Relaxed structures: amorphous Si36In9As6Se49

A learned potential made each cell by melting and quenching, and DFT then relaxed it at 0 K.

A cell of the glass, with its volume free (As6In8Se48Si35), relaxed in r2SCAN+rVV10:
97
Lattice="14.1696 0 0 0 14.1696 0 0 0 14.1696" pbc="T T T"
Se 3.644 13.531 0.282
Se 13.622 10.284 0.388
Se 9.79 8.108 0.634
Si 10.021 10.402 0.778
Se 1.403 4.361 0.908
Se 4.956 2.848 0.962
Si 12.802 1.35 1.111
As 7.702 14.042 1.241
Se 2.441 8.48 1.343
Se 5.936 8.624 1.395
Si 11.492 13.549 1.502
Si 11.986 11.214 1.744
Se 0.769 1.067 1.849
Si 6.83 1.968 1.844
Si 0.196 8.829 1.976
Se 11.982 3.268 2.105
Se 13.179 6.905 2.089
Si 8.099 8.644 2.075
Se 8.261 3.738 2.176
Se 8.534 10.839 2.477
Si 9.597 0.244 2.666
Si 0.826 5.586 2.682
Se 4.546 5.675 3.026
Se 1.452 11.922 2.958
Si 10.028 2.547 3.078
Si 2.652 6.948 3.125
Si 5.808 7.544 3.405
Si 0.207 10.21 3.821
Se 8.025 7.236 3.87
Se 12.071 10.44 3.887
Se 6.09 1.781 4.194
Se 4.812 12.167 4.22
Se 0.442 4.267 4.479
Se 9.007 13.469 4.725
Si 2.572 12.392 4.9
Si 2.941 7.978 5.191
Se 5.053 8.812 5.171
Si 4.852 14.165 5.207
Si 10.554 2.914 5.346
Se 2.677 0.479 5.517
Se 12.226 1.396 5.602
Si 7.724 0.926 5.682
Si 1.104 9.307 5.776
Se 11.149 5.015 6.037
Se 13.674 7.663 6.111
Si 0.782 5.737 6.211
Se 13.811 12.724 6.291
Se 8.716 2.639 6.73
Se 2.96 6.228 6.66
Si 1.395 11.432 6.745
Se 6.18 0.028 7.099
In 11.297 11.797 7.098
Se 7.832 7.501 7.629
Si 12.369 1.751 7.936
Si 12.194 4.124 7.913
Se 0.324 4.377 7.943
Se 2.605 11.886 8.611
Se 10.767 0.353 8.911
As 11.347 7.827 8.94
Se 4.745 9.263 9.041
As 0.122 1.202 9.088
Si 6.382 7.693 9.359
Si 9.22 7.154 9.468
Se 5.608 5.578 9.636
Se 1.054 8.05 9.647
In 9.493 10.613 9.586
Si 11.625 5.583 9.65
In 3.455 0.964 9.795
Se 12.738 11.538 10.022
Si 12.746 13.935 9.97
Se 9.431 4.956 10.143
Se 7.683 12.713 10.147
In 1.042 10.85 10.433
Se 2.299 4.79 10.514
Si 3.223 8.379 10.547
Se 7.867 8.277 11.039
Si 4 6.196 11.115
In 4.813 12.533 11.229
Si 0.758 6.306 11.336
As 12.802 5.477 11.678
In 12.222 8.486 11.672
Se 5.815 1.318 11.802
Se 2.76 9.905 12.2
Si 12.58 14.144 12.263
Si 7.97 12.47 12.373
Se 2.317 2.087 12.68
As 10.02 11.235 12.754
Se 0.382 13.018 12.851
Se 12.851 2.103 13.077
As 8.694 0.502 13.203
Se 4.607 6.161 13.25
In 10.478 4.306 13.263
Si 4.375 1.349 13.441
Se 6.246 11.493 13.351
Si 10.713 13.384 13.472
In 2.019 6.481 13.65
Si 1.649 0.366 14.024

A cell of the glass, with its volume free (As6In10Se49Si36), relaxed in r2SCAN+rVV10:
101
Lattice="14.2736 0 0 0 14.2736 0 0 0 14.2736" pbc="T T T"
As 7.534 14.082 0.025
In 5.945 11.937 0.155
Si 9.653 13.058 0.202
Se 1.918 1.703 0.577
Si 9.218 2.032 0.644
Se 3.283 12.294 0.645
Se 3.411 8.42 0.752
Se 0.369 10.071 1.249
Se 11.794 8.235 1.266
Si 3.959 2.292 1.398
Si 9.971 6.981 1.801
Si 0.524 6.184 1.944
Se 12.964 3.048 2.001
Si 8.867 10.433 2.024
Si 1.535 8.293 2.149
Se 4.051 4.514 2.155
Se 12.761 13.688 2.169
Si 0.883 2.654 2.373
Se 8.16 8.308 2.378
Si 10.507 13.436 2.353
As 7.192 11.948 2.537
Se 8.578 2.593 2.901
Si 12.77 6.943 2.933
Se 4.608 0.9 3.075
Si 1.919 4.6 3.052
Se 10.609 11.286 3.393
In 3.417 12.706 3.406
Si 12.939 1.288 3.458
Se 10.879 5.78 3.55
Si 9.588 0.784 3.881
Se 4.663 9.395 3.916
Se 0.799 1.307 4.242
Se 1.029 12.189 4.324
Si 6.333 10.914 4.434
Si 1.381 8.43 4.531
In 6.146 2.832 4.657
Se 13.34 8.369 4.652
Se 11.415 1.412 5.129
Se 6.382 6.589 5.138
Se 8.114 0.028 5.432
Si 1.885 4.636 5.389
Si 1.695 10.466 5.592
As 5.039 12.498 5.588
Se 13.854 4.74 5.698
Se 7.899 9.973 5.85
In 9.44 12.083 5.768
Si 2.455 6.81 5.911
Si 3.984 10.404 5.889
Si 4.726 6.96 6.557
In 7.49 4.743 6.949
Se 11.744 12.003 6.947
In 3.365 3.563 7.339
Se 0.453 10.288 7.509
Se 5.188 1.707 7.592
Se 4.542 9.057 7.693
As 2.228 13.744 7.7
Se 13.68 1.822 7.812
Si 14.047 5.637 7.799
Se 1.636 6.894 8.085
Se 4.956 5.516 8.347
As 12.193 6.897 8.573
In 7.157 9.966 8.765
Se 6.099 12.796 8.763
Si 4.299 14.261 8.793
In 8.414 7.042 8.948
Si 1.281 11.899 8.913
Si 14.186 3.659 9.093
Si 11.507 12.731 9.061
Si 1.018 0.922 9.158
Se 10.65 0.559 9.462
Se 2.073 2.964 9.757
Si 13.652 12.493 10.133
Se 9.978 11.505 10.294
In 13.392 8.561 10.353
Se 2.84 11.164 10.405
Si 11.819 5.625 10.531
Se 9.626 4.952 10.642
Se 0.195 0.142 11.142
Se 4.133 0.255 11.054
Se 13.112 3.829 11.079
Si 5.944 13.088 11.068
Si 9.794 13.633 11.213
Se 8.295 8.312 11.431
Se 7.629 2.324 11.517
Se 1.389 7.889 11.551
As 13.438 10.823 11.793
Si 1.476 10.127 11.941
Si 7.692 0.074 11.976
Se 5.864 10.997 11.976
Si 9.59 6.713 12.212
Se 11.927 7.064 12.316
Se 11.208 13.883 12.999
In 3.023 5.639 13.283
Se 5.095 2.199 13.717
Si 7.32 2.909 13.779
Se 10.575 3.828 14.107
Se 7.009 5.163 14.17
Se 0.342 5.314 14.198
Si 2.254 10.285 14.249
Se 9.605 10.746 14.167
Si 9.254 5.647 14.262

A cell of the glass, with its volume free (As6In8Se47Si35), relaxed in r2SCAN+rVV10:
96
Lattice="13.8791 0 0 0 13.8791 0 0 0 13.8791" pbc="T T T"
Si 8.712 8.573 0.032
Si 7.116 6.91 0.296
Se 5.243 0.676 0.413
As 3.261 6.622 0.453
Si 10.923 7.939 0.52
As 11.868 10.151 0.632
Se 0.25 4.471 0.733
Se 9.509 13.252 0.652
Si 11.426 0.588 0.759
Se 8.122 5.056 1.308
Se 7.961 10.217 1.418
Si 5.18 7.526 1.539
Se 10.843 2.596 1.631
Si 10.011 11.23 1.645
Se 2.089 0.704 1.715
As 4.312 3.885 1.808
Se 4.515 9.717 1.877
Se 12.965 13.33 1.948
Si 12.967 3.261 2.24
Si 4.133 1.555 2.264
Si 6.414 4.478 2.75
Se 10.99 7.354 2.759
Se 1.328 7.601 2.78
Si 0.19 1.262 2.881
Si 11.884 9.459 2.89
Si 2.883 9.196 3.431
Si 5.808 6.549 3.599
Se 1.472 11.003 3.636
Se 7.385 0.944 3.768
Si 0.08 9.195 3.865
Se 10.62 11.109 3.873
Se 12.418 4.474 4.101
Se 7.766 7.617 4.195
Si 5.115 1.003 4.334
Si 7.096 3.116 4.48
Se 2.052 4.052 4.865
Se 0.034 1.088 5.15
Se 4.079 13.018 5.096
Si 13.846 3.38 5.497
Se 8.848 4.021 5.597
Si 4.587 6.733 5.588
As 3.701 8.98 5.643
Se 7.371 11.345 5.568
Se 5.159 2.888 5.656
Si 8.078 6.2 5.96
Se 13.504 8.503 5.98
In 9.01 13.768 6.302
Si 2.636 5.647 6.386
Si 1.734 7.85 6.518
Si 5.686 12.415 6.67
Se 9.991 6.779 7.056
Se 6.183 6.274 7.231
Se 13.052 4.008 7.513
Se 1.303 11.72 7.725
Se 6.479 0.316 7.752
Se 11.086 10.168 7.797
Si 9.341 8.675 8.197
In 7.594 10.611 8.152
Se 2.544 1.282 8.277
Se 4.949 10.925 8.266
Se 3.185 4.874 8.428
Se 1.714 8.119 8.793
Se 12.931 0.442 9.119
Si 1.227 13.555 9.108
In 1.156 3.352 9.165
Se 9.612 0.957 9.295
Si 0.765 10.137 9.297
Si 12.303 10.065 9.761
In 9.214 12.151 9.935
In 10.969 3.368 9.997
In 4.78 13.416 10.094
Se 6.326 2.676 10.243
Si 9.629 8.027 10.436
Se 11.935 7.902 10.605
Se 5.153 6.435 10.772
Si 8.021 1.255 10.874
Se 9 5.879 11
Si 12.942 13.273 11.169
Si 1.745 10.764 11.353
As 11.432 11.517 11.436
Se 3.834 9.767 11.538
As 1.493 13.132 11.459
Se 1.585 6.48 11.565
Se 7.325 13.137 11.635
Se 8.455 9.466 11.771
In 13.772 3.705 11.926
Si 6.934 5.881 12.087
Se 3.316 3.287 12.195
Si 3.573 5.564 12.228
Si 6.859 3.552 12.318
Se 12.157 1.192 12.481
Se 8.889 2.537 12.612
Si 2.55 8.292 12.77
In 11.994 5.898 12.924
Se 0.827 9.713 13.208
Si 5.084 2.87 13.688

A cell of the glass, with its volume free (As6In10Se51Si37), relaxed in r2SCAN+rVV10:
104
Lattice="14.2509 0 0 0 14.2509 0 0 0 14.2509" pbc="T T T"
Si 6.885 4.421 0.088
Si 5.005 5.822 0.104
Se 12.587 8.864 0.27
Si 1.095 0.926 0.444
Se 10.632 2.312 0.394
Si 14.039 13.191 0.352
Se 3.632 4.044 0.637
Si 0.091 4.636 0.552
Se 8.822 5.424 0.771
Se 10.25 12.222 0.872
In 7.018 8.863 1.03
As 6.945 2.326 1.25
Se 2.932 13.845 1.263
Se 4.816 7.603 1.512
Si 12.094 13.395 1.581
Si 9.063 3.323 1.685
Se 1.69 10.058 1.718
Si 0.025 2.577 1.791
Si 12.163 1.541 1.923
Se 9.44 8.568 1.868
Si 14.089 8.633 1.931
Si 1.25 12.379 1.939
Se 0.732 6.443 2.131
Se 7.191 11.455 2.329
Si 9.429 10.739 2.476
In 12.334 5.031 2.996
Si 6.334 2.85 3.458
Se 4.159 10.493 3.66
Si 12.665 12.791 3.738
Si 9.53 3.162 3.988
Se 13.015 8.713 4.009
Se 0.656 13.212 4.04
Si 11.49 1.911 4.145
Se 4.253 2.04 4.11
Se 6.057 5.032 4.062
In 1.269 2.554 4.367
Si 6.297 10.833 4.359
Se 9.742 5.396 4.582
Se 9.891 10.798 4.713
Si 12.196 10.768 4.767
Se 7.868 1.903 4.894
Se 11.03 14.02 4.939
Si 4.477 3.972 5.336
Se 7.213 8.979 5.324
Se 13.713 4.785 5.396
Se 2.757 5.427 5.733
As 5.081 7.797 5.67
Se 6.324 12.693 5.705
Si 3.866 9.818 5.836
Si 12.654 2.902 5.921
Se 1.677 9.474 6.274
Se 14.084 1.281 6.687
Si 9.952 5.256 6.873
Se 12.645 10.955 6.987
Si 4.706 11.679 7.018
Se 2.972 13.126 7.139
Se 11.036 3.311 7.508
Se 4.928 3.41 7.52
In 12.529 13.556 7.506
Se 10.743 7.281 7.614
Se 7.956 4.921 7.772
Si 3.716 5.336 7.856
In 8.59 12.466 7.944
As 5.318 7.123 8.047
Se 0.594 6.793 8.349
Si 1.783 8.767 8.496
Se 6.797 0.541 8.626
In 8.252 7.34 8.824
Se 10.508 0.39 8.901
Si 5.256 10.772 9.112
Se 1.203 3.182 9.158
Si 4.035 8.732 9.171
In 3.905 0.971 9.417
Si 1.939 5.225 9.426
In 2.111 12.181 9.45
As 7.466 9.984 9.493
In 12.288 5.902 9.696
Se 0.081 13.878 9.758
Se 0.624 10.104 9.853
In 12.785 2.91 10.339
As 6.02 5.241 10.637
Si 7.425 0.969 10.716
Se 11.442 11.455 10.682
Se 4.397 12.07 10.798
Si 10.456 13.5 10.865
Se 8.781 2.801 11.152
Se 11.893 8.094 11.26
Si 13.147 12.814 11.416
As 7.859 6.708 11.469
Si 6.809 8.843 11.461
Se 4.389 8.531 11.55
Si 2.192 5.727 11.726
Se 8.354 13.324 11.683
Se 5.637 1.589 12.071
Si 6.844 3.56 12.127
Si 4.444 6.226 12.097
Se 11.908 0.215 12.392
Se 1.572 1.931 12.639
Se 1.25 7.627 12.659
Si 13.214 7.369 12.88
Se 0.284 11.777 12.88
Se 7.232 10.266 13.123
Si 1.865 4.097 13.388
Se 12.59 5.219 13.445

A cell of the glass, with its volume free (As6In8Se47Si35), relaxed in r2SCAN+rVV10:
96
Lattice="13.9005 0 0 0 13.9005 0 0 0 13.9005" pbc="T T T"
In 2.557 7.743 0.137
Si 8.697 4.645 0.245
Se 11.877 2.759 0.787
Si 13.788 4.076 0.805
Si 8.56 11.857 0.768
Si 5.204 12.794 0.806
Se 5.181 2.377 1.015
Si 3.85 10.929 1.255
Si 5.804 8.837 1.391
Se 11.788 9.333 1.434
Se 1.715 2.887 1.491
Se 3.591 5.729 1.504
Si 5.721 6.504 1.529
As 8.138 9.586 1.54
In 0.306 8.231 1.642
Se 1.66 11.456 1.712
Se 13.436 5.674 2.35
Se 8.608 13.379 2.447
Si 8.836 4.657 2.609
Si 6.373 13.076 2.822
Si 11.676 2.218 3
As 4.522 9.714 3.212
Se 10.006 6.566 3.271
Si 6.824 5.649 3.412
Se 12.077 13.894 3.524
Se 9.5 2.679 3.557
In 1.946 5.194 3.871
Si 8.165 9.643 3.949
Se 5.374 0.839 4.014
Si 6.258 11.093 4.089
Se 1.5 7.947 4.257
Si 8.12 7.305 4.425
Se 13.105 3.116 4.578
Se 1.914 0.45 4.766
Se 10.103 10.426 4.812
Se 5.282 4.72 4.878
Si 13.544 0.901 5.029
Se 1.016 11.073 5.519
Si 6.22 0.281 6.066
Se 8.223 1.304 6.3
In 2.516 3.24 6.288
Se 12.369 6.631 6.329
Si 0.496 7.625 6.264
As 6.354 11.823 6.354
Si 2.033 12.808 6.54
Se 4.106 8.984 6.585
Se 9.358 4.733 6.694
Si 8.034 6.638 6.683
In 10.841 8.768 6.713
Si 5.871 5.642 6.914
Si 13.152 0.614 7.333
Si 0.405 9.739 7.304
Si 4.285 12.509 7.337
Se 1.836 6.147 7.604
Se 11.034 13.667 7.576
Se 4.755 0.836 7.734
Si 8.105 3.105 7.704
Si 4.028 6.967 7.684
As 12.887 2.81 8.232
Se 8.702 8.198 8.178
Se 12.314 10.343 8.18
Se 6.097 3.935 8.441
Se 1.001 13.523 8.448
Si 3.79 9.551 8.787
Si 11.076 1.478 9.08
Se 1.565 9.831 9.277
Se 4.679 11.541 9.4
Se 9.056 2.403 9.678
Se 4.587 7.671 9.812
In 13.038 7.664 10.131
Si 13.373 2.464 10.541
In 9.078 5.811 10.545
Se 11.949 0.754 11.088
Se 12.426 4.477 11.153
As 1.65 2.786 11.503
Se 5.225 1.102 11.623
Se 10.662 9.389 11.696
Se 1.477 6.554 11.895
Se 5.55 4.663 11.989
Se 7.33 7.72 12.212
Se 2.932 12.508 12.154
Se 13.756 10.761 12.284
Si 0.436 4.617 12.455
Si 6.174 2.693 12.962
Se 8.485 2.579 13.176
Se 6.888 12.288 13.178
Si 11.768 10.464 13.345
Si 6.792 5.891 13.438
As 4.472 9.455 13.403
Si 4.019 0.569 13.529
Si 1.821 1.517 13.548
Se 10.559 5.782 13.481
Si 1.181 12.197 13.482
In 9.533 8.119 13.691
Se 10.602 12.42 13.756
Se 13.893 0.178 13.869

A cell of the glass, with its volume free (As6In10Se51Si37), relaxed in r2SCAN+rVV10:
104
Lattice="14.0816 0 0 0 14.0816 0 0 0 14.0816" pbc="T T T"
Se 0.927 7.861 0.254
Se 12.538 10.784 0.497
Si 5.954 1.235 0.576
As 3.706 1.999 0.601
Se 6.595 13.251 0.866
In 5.895 8.93 0.954
Se 1.251 13.339 1.049
Se 3.934 10.86 1.068
Se 7.852 4.404 1.55
Se 1.253 4.606 1.629
Si 13.555 8.975 1.607
Si 13.056 4.934 1.723
As 9.899 7.065 1.849
In 9.821 11.857 1.819
Si 6.663 2.627 2.338
Se 10.795 0.487 2.433
Si 12.275 7.127 2.371
Se 4.228 7.635 2.702
Si 3.14 9.696 2.882
Se 7.495 9.958 2.904
Si 3.393 1.732 2.966
Si 1.49 3.047 3.352
Si 9.45 8.784 3.442
Si 0.8 9.737 3.388
Se 13.698 1.74 3.527
Se 4.848 3.506 3.484
Si 12.552 3.723 3.668
Se 11.183 10.169 3.723
Se 0.396 11.921 4.016
Se 7.563 1.397 4.089
Si 9.891 1.555 4.102
Se 10.317 3.813 4.186
As 5.593 12.46 4.177
Si 3.832 -0.001 4.635
Si 12.799 7.085 4.727
In 6.005 8.406 4.681
As 4.022 10.624 4.879
Se 7.505 6.101 5.002
Se 0.532 8.423 5.237
Si 2.327 12.327 5.202
Si 1.654 4.303 5.322
As 13.417 4.903 5.508
Si 8.899 7.87 5.5
Se 3.281 5.866 5.58
Se 9.662 12.491 5.727
Si 10.344 0.553 6.175
In 6.108 3.008 6.15
Si 11.071 7.496 6.364
Si 5.955 13.069 6.512
Se 7.527 9.276 6.662
As 4.499 0.8 6.779
Se 12.401 0.724 7.119
Se 1.927 2.922 7.142
Se 1.483 12.433 7.349
Si 8.162 12.978 7.388
In 7.826 5.002 7.806
Se 5.144 11.291 7.756
Se 8.863 1.11 7.927
Se 10.981 5.705 7.881
Se 11.637 9.149 7.879
In 2.809 5.277 8.104
Se 0.437 6.543 8.199
In 13.342 3.645 8.511
Se 3.658 8.4 8.556
Si 3.317 12.266 8.727
Se 8.762 11.575 9.044
Se 5.218 4.863 9.235
Si 11.02 7.494 9.329
In 11.248 0.514 9.486
Si 2.749 10.186 9.739
Se 8.851 8.106 9.79
Si 0.335 7.521 10.201
Se 0.537 9.841 10.247
Si 6.753 11.238 10.289
Se 6.417 13.696 10.275
Se 3.478 1.897 10.44
Si 4.161 13.787 10.396
Se 0.357 14.079 10.352
Si 3.781 7.637 10.703
Se 10.934 2.745 10.865
Si 5.57 6.223 11.039
Se 11.377 12.44 10.976
Se 12.342 7.251 11.199
Se 1.976 6.482 11.47
Si 7.714 7.091 11.507
Si 1.583 1.441 11.653
Se 4.026 9.713 11.702
Se 0.54 3.462 11.857
Si 13.144 13.308 12.09
Se 8.782 5.185 12.168
Se 8.057 10.909 12.408
Se 3.67 12.832 12.432
Si 12.503 2.784 12.518
Se 6.892 2.144 12.722
Se 5.14 5.449 13.173
Si 7.755 8.794 13.173
In 1.974 10.025 13.39
Si 2.466 0.35 13.549
Si 7.124 4.271 13.457
In 9.065 13.736 13.49
Si 0.213 11.892 13.616
Se 12.66 0.848 13.668
Se 11.762 4.457 13.916
Se 9.892 8.65 14.063
